Relaxed point defects in Cd2Sb2O7 (Imma)

Each is one defect in a periodic cell, named by the atoms that it adds and removes. Nearby atoms may have rearranged, and its site needn't be the most stable one. Unless it was free, the lattice is the bulk crystal's, which may come from another functional.

Sb in place of one O atom (Cd16O55Sb17, charge +1), loosely relaxed in r2SCAN+rVV10:
88
Lattice="7.2277 0 -7.3573 7.2277 0 7.3573 7.2277 -10.2015 0" pbc="T T T"
O 10.732 -4.243 -5.818
Sb 12.649 -7.656 -5.509
O 7.235 -0.847 -5.364
Cd 9.064 -2.384 -5.333
O 10.831 -7.612 -4.777
O 12.898 -6.035 -4.483
O 16.093 -9 -4.024
O 13.021 -8.859 -3.99
Cd 10.813 -5.182 -3.789
Sb 7.227 -5.007 -3.701
Sb 14.508 -10.143 -3.627
O 12.906 -3.491 -3.619
Cd 10.892 -0.056 -3.573
O 8.798 -3.931 -3.168
O 8.719 -1.222 -3.22
O 5.766 -1.097 -3.138
O 10.835 -2.404 -2.529
O 7.258 -6.115 -2.086
Sb 12.667 -2.533 -1.922
O 14.612 -9.257 -1.85
Cd 12.47 -8.176 -1.835
Cd 16.474 -7.838 -1.817
Cd 8.995 -7.731 -1.758
O 10.539 -6.157 -1.806
Sb 5.43 -2.512 -1.833
Sb 9.038 -2.539 -1.824
O 10.718 -9.426 -1.663
O 18.17 -9.322 -1.6
Sb 13.694 -5.881 -1.397
O 14.47 -2.759 -1.218
O 12.295 -4.319 -1.08
O 7.231 -2.487 -1.126
O 5.2 -3.969 -0.527
O 9.301 -3.907 -0.474
O 9.347 -1.255 -0.391
O 12.295 -1.526 -0.273
O 2.077 -1.38 -0.302
O 5.091 -1.281 -0.345
Cd 7.227 -5.168 -0.119
Sb 10.719 -5.18 -0.085
Cd 7.246 -10.134 0.059
Sb 3.557 -0.108 0.112
Sb 10.886 -0.132 0.1
Cd 7.248 -0.019 0.106
O 16.753 -6.569 0.223
O 5.186 -6.51 0.248
O 12.194 -6.388 0.364
O 12.273 -9.081 0.541
O 9.222 -6.284 0.542
Cd 15.146 -4.854 0.478
O 16.608 -9.183 0.634
O 9.385 -9.022 0.57
O 19.586 -9.204 0.685
O 14.449 -7.814 1.056
O 7.241 -7.818 1.198
O 10.976 -4.108 1.548
O 7.295 -4.029 1.717
Cd 5.387 -2.598 1.662
Cd 9.049 -2.55 1.739
Sb 16.265 -7.681 1.793
Sb 12.648 -7.631 1.806
O 10.811 -1.085 1.845
Sb 9.029 -7.643 1.932
O 3.632 -1.04 1.856
Cd 12.646 -2.444 1.952
O 14.462 -3.736 2.097
O 7.184 -0.926 2.083
O 10.855 -7.447 2.567
O 15.88 -6.016 2.726
O 13.024 -6.123 2.964
O 12.936 -8.854 3.306
O 8.586 -6.329 3.334
O 15.889 -8.785 3.357
Cd 10.833 -5.111 3.52
Sb 7.193 -4.854 3.484
Cd 10.781 -0.051 3.702
Sb 14.439 -10.082 3.757
O 8.839 -3.67 3.839
O 12.908 -3.867 4.151
O 8.699 -1 4.325
O 5.727 -0.901 4.471
O 10.872 -2.329 4.799
O 10.957 -6.18 5.424
Sb 9.056 -2.532 5.448
O 14.453 -9.113 5.527
Cd 12.687 -7.671 5.457
O 9.529 -4.087 6.501
Sb 10.968 -5.229 7.184

Sb in place of one O atom (Cd16O55Sb17, charge +3), loosely relaxed in r2SCAN+rVV10:
88
Lattice="7.2277 0 -7.3573 7.2277 0 7.3573 7.2277 -10.2015 0" pbc="T T T"
Sb 12.598 -7.648 -5.556
O 7.225 -1.057 -5.636
Cd 9.004 -2.534 -5.466
O 10.837 -4.005 -5.353
O 10.778 -7.478 -4.932
O 12.757 -9.245 -4.463
O 15.76 -9.029 -4.255
O 8.673 -6.373 -4.212
O 12.921 -6.572 -3.933
Sb 7.048 -0.141 -3.919
Sb 7.279 -5.157 -3.584
Cd 10.842 -5.225 -3.573
O 5.664 -1.461 -3.486
O 8.667 -1.219 -3.379
O 12.978 -4.065 -3.21
O 8.785 -3.988 -3.113
O 5.823 -4.103 -2.843
O 10.87 -2.455 -2.629
O 14.112 -9.423 -2.145
Cd 16.236 -9.054 -2.039
O 18.367 -9.369 -1.933
O 10.758 -9.129 -1.876
Cd 9.035 -7.666 -1.88
O 7.32 -6.19 -1.867
Sb 12.683 -2.605 -1.917
Sb 9.045 -2.483 -1.906
Cd 12.554 -7.644 -1.802
Sb 5.436 -2.503 -1.833
Sb 16.338 -6.39 -1.703
O 14.353 -6.03 -1.703
O 10.775 -6.086 -1.585
O 14.48 -2.807 -1.187
O 7.247 -2.301 -1.168
O 2.003 -1.003 -0.751
O 5.012 -0.977 -0.742
O 9.391 -0.957 -0.727
O 12.504 -1.178 -0.556
O 12.224 -3.808 -0.454
O 9.33 -3.713 -0.408
O 5.196 -3.596 -0.199
O 16.7 -3.641 -0.216
Cd 14.209 -10.16 -0.06
Sb 18.226 -10.189 -0.093
Cd 7.262 -10.074 -0.094
Sb 10.73 -10.1 -0.127
Cd 7.229 -5.014 -0.019
Sb 10.764 -5.012 0.074
O 19.577 -8.799 0.231
Cd 14.215 -4.886 0.159
O 16.745 -8.857 0.266
O 16.535 -6.134 0.348
Sb 3.747 -4.821 0.266
O 9.334 -8.815 0.419
O 12.186 -8.838 0.369
O 9.232 -6.063 0.673
O 12.289 -6.132 0.661
O 5.189 -6.044 0.693
O 14.408 -7.725 1.036
O 7.172 -7.635 1.074
O 3.552 -0.985 1.533
O 10.848 -0.957 1.594
Sb 16.22 -7.681 1.727
Cd 12.612 -2.49 1.687
Cd 9.035 -2.447 1.658
O 10.809 -3.974 1.778
O 7.234 -0.985 1.779
Sb 8.941 -7.555 1.883
Sb 12.585 -7.632 1.854
Cd 5.477 -2.527 1.903
O 7.3 -3.993 1.971
O 14.372 -4.066 2.121
O 10.747 -7.478 2.68
O 16.031 -9.152 3.005
O 12.945 -9.116 3.062
O 13.005 -6.412 3.34
Sb 7.216 -5.245 3.512
Cd 3.788 -0.207 3.508
Sb 7.288 -0.081 3.538
Cd 11.143 -4.949 3.638
Cd 10.787 -0.094 3.633
O 8.673 -1.519 3.927
O 5.837 -1.347 3.994
O 8.889 -4.476 4.575
O 10.855 -2.705 4.792
O 14.533 -9.284 5.23
Cd 12.788 -7.745 5.389
Sb 9.063 -2.609 5.52
O 10.995 -5.685 5.806

Sb in place of one O atom (Cd16O55Sb17, charge +5), loosely relaxed in r2SCAN+rVV10:
88
Lattice="7.2277 0 -7.3573 7.2277 0 7.3573 7.2277 -10.2015 0" pbc="T T T"
O 10.685 -4.04 -5.794
Sb 12.633 -7.63 -5.435
Cd 9.014 -2.438 -5.427
O 7.273 -0.923 -5.402
O 10.815 -7.608 -4.734
O 16.078 -8.976 -4.075
O 13.062 -8.917 -4.02
O 13.022 -6.205 -4.037
Cd 10.605 -5.019 -3.868
Sb 7.35 0.001 -3.691
Cd 10.896 -0.033 -3.638
O 8.846 -1.221 -3.246
O 5.777 -1.104 -3.2
O 8.679 -3.908 -3.15
O 13.164 -4.142 -2.922
O 10.901 -2.767 -2.508
O 7.303 -6.197 -2.053
O 14.701 -9.27 -1.9
Sb 5.418 -2.477 -1.858
Cd 12.647 -8.651 -1.765
Cd 8.9 -7.793 -1.832
Cd 16.523 -7.818 -1.774
O 10.912 -5.873 -1.803
Sb 9.057 -2.543 -1.826
Sb 12.685 -2.507 -1.79
O 10.601 -9.297 -1.704
O 18.212 -9.32 -1.684
Sb 12.848 -5.791 -1.641
O 14.488 -2.681 -1.1
O 7.235 -2.356 -1.141
O 12.367 -4.08 -0.546
O 5.119 -3.851 -0.497
O 5.057 -1.106 -0.499
O 9.226 -3.889 -0.411
O 2.095 -1.372 -0.358
O 9.48 -1.254 -0.433
O 12.386 -1.302 -0.324
Cd 7.145 -5.157 -0.181
Cd 7.381 -0.126 0.002
Cd 14.436 -0.01 0.014
Sb 3.479 -0.047 0.076
Sb 10.924 -0.011 0.069
Sb 10.677 -5.001 0.187
O 16.633 -6.413 0.304
Cd 14.901 -4.954 0.291
O 12.182 -6.288 0.399
O 16.602 -9.06 0.505
O 9.238 -9.015 0.509
O 12.201 -8.983 0.463
O 9.267 -6.286 0.474
O 19.617 -8.999 0.561
O 5.134 -6.213 0.605
O 14.417 -7.59 1.009
O 7.213 -7.495 1.241
O 7.086 -3.898 1.629
Cd 5.331 -2.412 1.578
Sb 16.236 -7.657 1.798
Sb 12.63 -7.633 1.808
O 10.828 -3.987 1.813
Cd 9.066 -2.376 1.816
O 3.596 -0.983 1.791
O 10.883 -0.958 1.801
Sb 9.023 -7.639 1.889
O 14.382 -3.915 2.017
Cd 12.657 -2.422 2.012
O 7.219 -0.961 1.951
O 10.826 -7.42 2.539
O 15.906 -6.114 2.926
O 12.97 -6.242 3.114
O 12.883 -8.995 3.194
Sb 7.306 -4.894 3.204
O 15.829 -8.865 3.268
O 8.627 -6.289 3.37
Sb 14.395 -10.182 3.665
Cd 10.887 -5.101 3.715
Sb 14.42 -5.065 3.662
Cd 10.724 -0.001 3.681
O 8.689 -3.708 3.85
O 5.741 -1.317 4.083
O 12.934 -3.901 4.202
O 8.691 -1.081 4.21
O 10.843 -2.437 4.736
O 14.336 -9.284 5.431
Cd 12.696 -7.709 5.431
Sb 9.034 -2.536 5.441
O 11.01 -6.213 5.581
O 9.38 -4.17 6.446
Sb 10.901 -5.133 7.26

Sb in place of one O atom (Cd16O55Sb17, charge +7), loosely relaxed in r2SCAN+rVV10:
88
Lattice="7.2277 0 -7.3573 7.2277 0 7.3573 7.2277 -10.2015 0" pbc="T T T"
O 10.861 -4.015 -5.691
Sb 12.612 -7.61 -5.424
Cd 9 -2.473 -5.441
O 7.274 -0.91 -5.292
O 10.775 -7.787 -4.948
O 8.811 -6.106 -4.502
O 12.533 -6.094 -4.165
O 12.947 -8.815 -3.973
O 15.874 -8.759 -3.974
Sb 7.317 -5.014 -3.825
Cd 10.787 -10.07 -3.668
Sb 14.362 -10.138 -3.624
Cd 10.681 -4.913 -3.612
O 12.967 -3.689 -3.498
O 8.694 -3.661 -3.368
O 5.588 -1.086 -3.181
O 8.775 -0.843 -2.954
O 10.848 -2.456 -2.637
O 7.261 -6.108 -2.166
O 14.391 -6.166 -2.096
Cd 8.991 -7.689 -1.961
Sb 12.653 -2.574 -1.902
Sb 5.428 -2.515 -1.885
O 14.226 -9.241 -1.825
O 10.692 -6.215 -1.843
Sb 16.248 -5.82 -1.783
Sb 9.051 -2.442 -1.85
Cd 16.32 -8.817 -1.712
Cd 12.424 -7.77 -1.745
O 10.68 -9.323 -1.64
O 18.396 -9.341 -1.599
O 14.512 -2.994 -1.356
O 7.227 -2.297 -1.142
O 12.236 -4.131 -0.85
O 16.637 -4.18 -0.76
O 9.236 -4.014 -0.722
O 5.273 -4.016 -0.624
O 2.023 -1.376 -0.38
O 4.909 -1.367 -0.396
O 12.517 -1.399 -0.318
O 9.589 -1.328 -0.345
Sb 10.712 -5.163 -0.159
Cd 7.306 -5.076 -0.214
Cd 7.012 -0.121 0.034
Cd 14.461 -0.147 -0.014
O 16.723 -6.427 0.129
Sb 3.87 -5.07 0.112
Cd 13.978 -5.089 0.126
Sb 3.494 -0.077 0.065
Sb 11.067 -0.087 0.157
O 12.177 -6.444 0.321
O 5.247 -6.424 0.354
O 9.239 -6.377 0.42
O 16.641 -9.144 0.491
O 9.14 -9.117 0.575
O 12.196 -9.094 0.599
O 19.865 -9.052 0.618
O 14.426 -7.618 0.949
O 10.801 -4.046 1.472
Sb 16.206 -7.69 1.73
O 7.283 -3.978 1.717
Cd 9.077 -2.435 1.666
Sb 9.112 -7.695 1.828
Sb 12.629 -7.644 1.811
O 14.491 -3.961 1.817
Cd 5.401 -2.409 1.831
O 3.497 -0.993 1.805
Cd 12.713 -2.452 1.929
O 10.975 -0.984 1.872
O 7.174 -0.938 1.972
O 7.361 -6.826 2.098
O 10.795 -7.333 2.652
O 13.049 -6.127 2.928
O 15.884 -8.899 3.227
O 12.947 -8.873 3.292
Sb 6.941 -5.061 3.258
Cd 11.198 -4.914 3.388
Sb 14.459 -10.164 3.681
Cd 3.758 -0.097 3.733
O 8.802 -4.649 3.968
O 13.084 -3.768 4.039
O 8.717 -1.323 4.005
O 5.765 -1.089 4.27
O 10.81 -2.812 4.729
O 14.554 -9.278 5.445
Cd 12.812 -7.728 5.449
O 10.921 -6.028 5.418
Sb 9.057 -2.514 5.455

Sb in place of one O atom (Cd16O55Sb17, charge -1), relaxed in r2SCAN+rVV10:
88
Lattice="7.2277 0 -7.3573 7.2277 0 7.3573 7.2277 -10.2015 0" pbc="T T T"
O 10.823 -4.08 -5.654
Sb 12.647 -7.656 -5.517
Cd 9.083 -2.49 -5.466
O 7.229 -0.945 -5.476
O 10.85 -7.697 -4.743
O 12.9 -6.09 -4.432
O 8.681 -6.303 -4.154
O 12.98 -8.97 -4.089
O 15.946 -8.977 -4.099
Cd 10.86 -5.105 -3.726
Sb 7.234 -0.051 -3.711
Sb 7.229 -5.088 -3.627
O 12.923 -3.708 -3.402
O 8.738 -1.311 -3.358
O 5.726 -1.304 -3.35
O 8.773 -3.984 -3.116
O 10.837 -2.449 -2.562
O 14.485 -9.6 -1.923
Cd 12.312 -7.912 -1.868
Cd 16.581 -7.946 -1.872
O 7.223 -6.088 -1.921
Sb 12.641 -2.539 -1.863
Cd 8.992 -7.596 -1.834
O 10.733 -6.054 -1.781
Sb 5.424 -2.534 -1.85
Sb 9.037 -2.533 -1.85
O 10.668 -9.318 -1.726
O 18.249 -9.323 -1.723
Sb 14.455 -6.486 -1.632
O 7.23 -2.518 -1.15
O 14.458 -2.621 -1.146
O 12.266 -3.938 -0.581
O 16.652 -3.93 -0.576
O 5.101 -1.171 -0.494
O 9.36 -1.172 -0.492
O 5.14 -3.858 -0.427
O 9.32 -3.855 -0.424
O 2.093 -1.284 -0.375
O 12.365 -1.29 -0.369
Cd 7.23 -10.138 -0.017
Sb 3.665 -5.108 -0.025
Cd 7.229 -5.105 -0.017
Sb 10.793 -5.106 -0.025
Sb 3.576 -0.053 0.034
Sb 10.884 -0.057 0.038
Cd 14.453 -10.189 0.087
Cd 14.459 -4.701 0.186
O 5.127 -6.395 0.349
O 9.328 -6.391 0.347
O 9.333 -9.076 0.539
O 19.583 -9.082 0.547
O 12.251 -8.996 0.463
O 16.668 -8.994 0.463
O 12.226 -6.268 0.571
O 16.684 -6.259 0.582
O 14.458 -7.808 1.13
O 7.23 -7.728 1.126
O 10.869 -4.083 1.704
Sb 9.042 -7.655 1.837
Sb 12.638 -7.649 1.834
Sb 16.278 -7.649 1.836
O 7.231 -3.982 1.805
Cd 5.414 -2.553 1.802
Cd 9.046 -2.553 1.805
O 3.668 -1.024 1.761
O 10.791 -1.026 1.765
Cd 12.606 -2.49 1.9
O 7.226 -0.983 2.003
O 14.46 -3.908 2.114
O 10.838 -7.689 2.61
O 8.784 -6.093 2.924
O 12.949 -8.99 3.213
O 15.965 -8.994 3.211
O 13.005 -6.296 3.194
Sb 7.23 -4.959 3.512
Cd 10.826 -5.115 3.631
Sb 14.456 -10.145 3.708
Cd 3.648 -0.032 3.669
Cd 10.815 -0.027 3.669
O 8.77 -3.714 3.957
O 12.912 -3.98 4.234
O 5.743 -1.072 4.274
O 8.712 -1.076 4.267
O 10.851 -2.44 4.795
O 14.456 -9.112 5.431
Cd 12.686 -7.598 5.526
Sb 9.045 -2.538 5.491
O 10.945 -6.057 5.58

Sb in place of one O atom (Cd16O55Sb17, charge +2, atomic moments summing to 0.7 μB), loosely relaxed in r2SCAN+rVV10:
88
Lattice="7.2277 0 -7.3573 7.2277 0 7.3573 7.2277 -10.2015 0" pbc="T T T"
Cd 14.438 -10.114 -7.271
O 10.605 -4.34 -5.942
Sb 12.635 -7.648 -5.481
O 7.187 -0.755 -5.294
Cd 8.953 -2.189 -5.208
O 10.805 -7.507 -4.814
O 12.921 -6.084 -4.371
O 16.045 -8.907 -3.934
O 12.923 -8.821 -3.918
Cd 10.813 -5.152 -3.854
Sb 7.188 -4.991 -3.717
Sb 14.448 -10.062 -3.553
O 12.842 -3.542 -3.616
Cd 10.904 -0.022 -3.579
O 8.787 -3.872 -3.252
O 5.767 -1.082 -3.081
O 8.689 -1.114 -3.105
O 10.821 -2.372 -2.527
O 7.279 -6.114 -2.124
O 10.704 -6.228 -1.89
Sb 12.651 -2.515 -1.938
O 14.493 -9.128 -1.792
Cd 12.404 -7.996 -1.78
Cd 16.477 -7.887 -1.803
Cd 9.004 -7.723 -1.8
Sb 5.427 -2.522 -1.816
Sb 9.028 -2.547 -1.824
O 10.698 -9.397 -1.614
O 18.165 -9.37 -1.58
O 14.467 -2.917 -1.305
Sb 13.886 -5.598 -1.142
O 7.231 -2.528 -1.107
O 12.313 -4.266 -1.01
O 9.293 -4.025 -0.592
O 5.187 -3.978 -0.518
O 2.085 -1.489 -0.271
O 12.359 -1.493 -0.278
O 5.093 -1.3 -0.318
O 9.374 -1.344 -0.328
Cd 7.238 -5.186 -0.137
Sb 10.733 -5.238 -0.141
O 16.751 -6.633 0.142
Sb 10.889 -0.156 0.126
Sb 3.544 -0.142 0.124
Cd 7.217 -0.008 0.113
O 12.265 -6.457 0.239
O 5.23 -6.508 0.264
O 9.265 -6.442 0.382
O 12.256 -9.107 0.564
O 9.329 -9.161 0.68
O 16.596 -9.236 0.659
O 19.56 -9.191 0.717
Cd 15.576 -4.648 0.735
O 14.452 -7.826 1.016
O 7.227 -7.825 1.236
O 10.929 -4.185 1.495
O 7.239 -4.042 1.691
Cd 5.406 -2.579 1.67
Cd 9.024 -2.555 1.707
Sb 16.258 -7.688 1.761
Sb 12.667 -7.645 1.792
Sb 9.028 -7.66 1.914
O 3.635 -1.074 1.884
O 10.826 -1.1 1.874
Cd 12.584 -2.457 1.955
O 14.373 -3.669 2.122
O 7.212 -0.927 2.09
O 10.862 -7.465 2.51
O 15.833 -6.004 2.681
O 13 -6.081 2.876
O 8.646 -6.229 3.211
O 12.963 -8.837 3.313
O 15.901 -8.765 3.352
Cd 10.808 -5.137 3.497
Sb 7.198 -4.848 3.472
Sb 14.464 -10.076 3.756
O 8.812 -3.598 3.757
Cd 10.807 -0.061 3.75
O 12.863 -3.891 4.177
O 8.709 -0.958 4.397
O 5.744 -0.913 4.435
O 10.878 -2.307 4.802
O 11.037 -6.284 5.362
Sb 9.066 -2.553 5.419
O 14.464 -9.122 5.536
Cd 12.72 -7.733 5.477
O 9.533 -4.258 6.25
Sb 11.005 -5.304 7.079

Sb in place of one O atom (Cd16O55Sb17, charge +4, atomic moments summing to 0.7 μB), loosely relaxed in r2SCAN+rVV10:
88
Lattice="7.2277 0 -7.3573 7.2277 0 7.3573 7.2277 -10.2015 0" pbc="T T T"
O 7.239 -1.042 -5.623
Sb 12.616 -7.634 -5.546
O 10.811 -4.005 -5.362
Cd 9.002 -2.531 -5.449
O 10.791 -7.425 -4.917
O 12.757 -9.232 -4.458
O 15.737 -8.974 -4.259
O 8.658 -6.388 -4.201
O 12.971 -6.594 -3.903
Sb 7.04 -0.127 -3.907
Sb 14.308 -5.134 -3.725
Sb 7.277 -5.157 -3.563
Cd 10.757 -5.24 -3.562
O 5.668 -1.457 -3.468
O 8.656 -1.177 -3.345
O 12.793 -4.06 -3.187
O 8.783 -3.973 -3.091
O 5.813 -4.12 -2.836
O 10.84 -2.361 -2.608
O 14.121 -9.39 -2.143
Cd 16.259 -9.073 -2.042
Cd 9.032 -7.718 -2.008
O 18.395 -9.358 -1.921
O 10.779 -9.162 -1.911
O 7.334 -6.198 -1.852
Sb 12.642 -2.572 -1.911
Sb 9.032 -2.465 -1.876
Cd 12.536 -7.645 -1.785
Sb 5.441 -2.524 -1.83
Sb 16.319 -6.388 -1.708
O 14.329 -5.964 -1.706
O 10.728 -6.11 -1.538
O 14.469 -2.858 -1.289
O 7.24 -2.302 -1.145
O 2.009 -1.036 -0.77
O 5.032 -1.006 -0.718
O 9.388 -0.934 -0.691
O 12.219 -3.793 -0.455
O 12.526 -1.169 -0.547
O 9.317 -3.726 -0.387
O 16.668 -3.67 -0.251
Sb 10.745 -10.13 -0.173
O 5.187 -3.614 -0.199
Cd 14.23 -10.165 -0.078
Sb 18.253 -10.168 -0.082
Cd 7.243 -5.073 0.043
Sb 10.777 -5.001 0.098
O 19.669 -8.812 0.247
Cd 14.218 -4.845 0.18
O 9.282 -8.854 0.276
O 12.151 -8.823 0.348
O 16.828 -8.797 0.251
O 16.502 -6.127 0.342
Sb 3.729 -4.828 0.261
O 5.168 -6.055 0.683
O 12.31 -6.125 0.673
O 9.28 -5.994 0.893
O 14.427 -7.762 1.009
O 7.219 -7.447 1.169
O 3.517 -0.948 1.525
O 10.87 -0.95 1.587
Sb 16.237 -7.675 1.72
Cd 9.048 -2.458 1.662
Cd 12.623 -2.482 1.72
Sb 9.033 -7.686 1.765
Sb 12.618 -7.646 1.84
O 10.849 -3.937 1.787
Cd 5.44 -2.486 1.846
O 7.242 -1.003 1.756
O 7.259 -3.999 2.035
O 14.388 -4.057 2.147
O 10.761 -7.58 2.663
O 16.048 -9.155 2.987
O 12.966 -9.136 3.036
O 13.005 -6.427 3.34
Cd 3.811 -0.201 3.512
Sb 7.3 -0.101 3.509
Cd 11.146 -4.969 3.622
Cd 10.798 -0.123 3.615
O 8.697 -1.529 3.896
O 5.85 -1.371 3.968
O 8.887 -4.51 4.512
O 10.863 -2.726 4.783
O 14.542 -9.313 5.203
Cd 12.81 -7.749 5.39
Sb 9.069 -2.623 5.489
O 10.963 -5.698 5.796
Cd 14.483 -10.155 7.213

Sb in place of one O atom (Cd16O55Sb17, charge +6, atomic moments summing to 0.8 μB), loosely relaxed in r2SCAN+rVV10:
88
Lattice="7.2277 0 -7.3573 7.2277 0 7.3573 7.2277 -10.2015 0" pbc="T T T"
O 10.825 -4.014 -5.724
Cd 8.996 -2.491 -5.467
Sb 12.62 -7.596 -5.428
O 7.26 -0.945 -5.311
O 10.792 -7.852 -4.926
O 8.817 -6.142 -4.446
O 12.513 -6.065 -4.207
O 12.973 -8.806 -3.982
O 15.893 -8.84 -4.033
Sb 7.32 -5.028 -3.812
Cd 10.781 -10.079 -3.666
Sb 14.359 -10.157 -3.643
Cd 10.682 -4.897 -3.629
O 12.934 -3.658 -3.498
O 8.697 -3.672 -3.36
O 5.583 -1.095 -3.192
O 8.762 -0.864 -2.963
O 10.831 -2.438 -2.64
O 7.273 -6.095 -2.137
O 14.273 -6.002 -2.126
Cd 8.995 -7.677 -1.979
Sb 16.281 -6.014 -1.858
Sb 12.631 -2.553 -1.9
Sb 5.435 -2.51 -1.874
O 14.226 -9.244 -1.844
Cd 12.45 -7.727 -1.77
O 10.701 -6.192 -1.838
Sb 9.045 -2.446 -1.841
O 10.69 -9.296 -1.658
Cd 16.324 -8.833 -1.732
O 18.4 -9.349 -1.601
O 14.475 -2.937 -1.318
O 7.231 -2.277 -1.134
O 16.57 -4.287 -0.798
O 12.21 -4.088 -0.821
O 9.229 -4.008 -0.697
O 5.287 -3.944 -0.541
O 2.051 -1.422 -0.432
O 4.937 -1.314 -0.415
O 12.503 -1.388 -0.31
O 9.593 -1.33 -0.343
Cd 7.297 -5.079 -0.172
Sb 10.716 -5.158 -0.143
Cd 14.034 -5.04 0.048
Cd 14.469 -0.182 -0.042
Sb 3.481 -0.078 0.035
Cd 7.007 -0.084 0.042
Sb 3.86 -5.077 0.072
O 16.805 -6.459 0.197
Sb 11.064 -0.077 0.165
O 12.206 -6.406 0.334
O 5.285 -6.4 0.369
O 9.242 -6.381 0.42
O 16.63 -9.161 0.494
O 9.126 -9.115 0.536
O 12.166 -9.068 0.593
O 19.873 -9.049 0.616
O 14.436 -7.618 0.96
O 10.795 -4.051 1.497
Sb 16.23 -7.688 1.729
Cd 9.064 -2.438 1.676
Sb 9.106 -7.709 1.818
Sb 12.634 -7.631 1.809
O 7.283 -3.981 1.759
O 14.486 -3.998 1.822
Cd 5.389 -2.44 1.782
O 3.483 -0.991 1.78
Cd 12.701 -2.479 1.918
O 10.972 -0.991 1.875
O 7.152 -0.945 1.967
O 7.381 -6.821 2.151
O 10.786 -7.331 2.65
O 13.04 -6.146 2.976
O 15.885 -8.922 3.215
O 12.948 -8.876 3.28
Sb 6.931 -5.043 3.324
Cd 11.194 -4.901 3.422
Sb 14.458 -10.176 3.68
Cd 3.75 -0.088 3.709
O 8.806 -4.589 4.015
O 8.698 -1.37 4.008
O 13.105 -3.768 4.057
O 5.747 -1.063 4.284
O 10.829 -2.826 4.752
O 14.556 -9.273 5.437
Cd 12.805 -7.707 5.445
Sb 9.039 -2.622 5.426
O 11.056 -5.93 5.487

Sb in place of one Cd atom (Cd15O56Sb17, charge +3), loosely relaxed in r2SCAN+rVV10:
88
Lattice="7.2277 0 -7.3573 7.2277 0 7.3573 7.2277 -10.2015 0" pbc="T T T"
O 10.933 -4.181 -5.62
O 7.227 -0.733 -5.584
Sb 12.627 -7.645 -5.481
Cd 9.102 -2.665 -5.49
O 10.826 -7.679 -4.786
O 8.714 -6.275 -4.193
O 12.995 -6.265 -4.207
O 12.938 -8.952 -4.054
O 15.972 -8.952 -4.055
Cd 10.867 -5.13 -3.688
Cd 10.836 -0.042 -3.678
Sb 14.455 -10.121 -3.611
O 5.795 -1.233 -3.323
O 8.659 -1.233 -3.323
O 8.764 -3.898 -3.246
O 12.899 -3.912 -3.223
O 10.857 -2.362 -2.535
Cd 9.08 -7.549 -1.959
O 7.227 -6.088 -1.977
O 14.455 -6.072 -1.957
O 14.455 -9.182 -1.875
Sb 5.42 -2.535 -1.87
Sb 9.034 -2.535 -1.87
Cd 12.651 -7.635 -1.775
Cd 16.259 -7.635 -1.776
O 10.876 -6.09 -1.75
Sb 12.669 -2.556 -1.844
O 10.745 -9.227 -1.716
O 18.164 -9.226 -1.717
O 14.454 -2.867 -1.165
O 7.227 -2.46 -1.144
O 5.157 -3.939 -0.518
O 9.297 -3.939 -0.518
O 5.054 -1.21 -0.481
O 9.4 -1.21 -0.482
O 1.787 -1.072 -0.485
O 12.669 -1.071 -0.485
O 12.192 -3.764 -0.396
O 16.716 -3.764 -0.396
Sb 3.647 -5.118 -0.01
Sb 10.807 -5.118 -0.011
Cd 7.227 -5.036 -0.044
Cd 14.454 -5.035 -0.038
Sb 3.545 -0.041 -0.018
Cd 7.228 -0.003 0.006
Sb 10.91 -0.043 -0.019
Sb 7.227 -9.933 0.126
O 5.133 -6.408 0.392
O 9.321 -6.408 0.392
O 12.362 -6.285 0.445
O 16.549 -6.286 0.445
O 9.199 -9.122 0.544
O 19.712 -9.123 0.544
O 12.225 -9.021 0.506
O 16.686 -9.022 0.507
O 7.228 -7.962 1.129
O 14.455 -7.814 1.086
O 10.749 -4.181 1.737
O 3.527 -1.053 1.698
O 10.928 -1.052 1.697
Sb 12.658 -7.658 1.826
Sb 16.252 -7.659 1.826
Cd 5.423 -2.582 1.794
Cd 9.032 -2.581 1.795
Sb 9.057 -7.645 1.876
O 7.227 -4.082 1.933
O 14.455 -4.042 1.924
Cd 12.581 -2.665 1.866
O 7.227 -0.997 1.898
O 10.857 -7.68 2.572
O 8.689 -6.265 3.15
O 12.969 -6.276 3.165
O 13.008 -8.942 3.323
O 15.902 -8.941 3.324
Sb 7.227 -0.035 3.612
Sb 7.228 -5.056 3.681
Cd 10.815 -5.128 3.669
Sb 14.455 -5.074 3.654
Cd 10.846 -0.043 3.679
O 8.782 -3.911 4.135
O 12.919 -3.898 4.111
O 5.772 -1.205 4.134
O 8.682 -1.204 4.134
O 10.824 -2.363 4.823
Cd 12.602 -7.548 5.397
Sb 9.011 -2.555 5.513
O 10.806 -6.089 5.607
O 14.455 -9.238 5.68
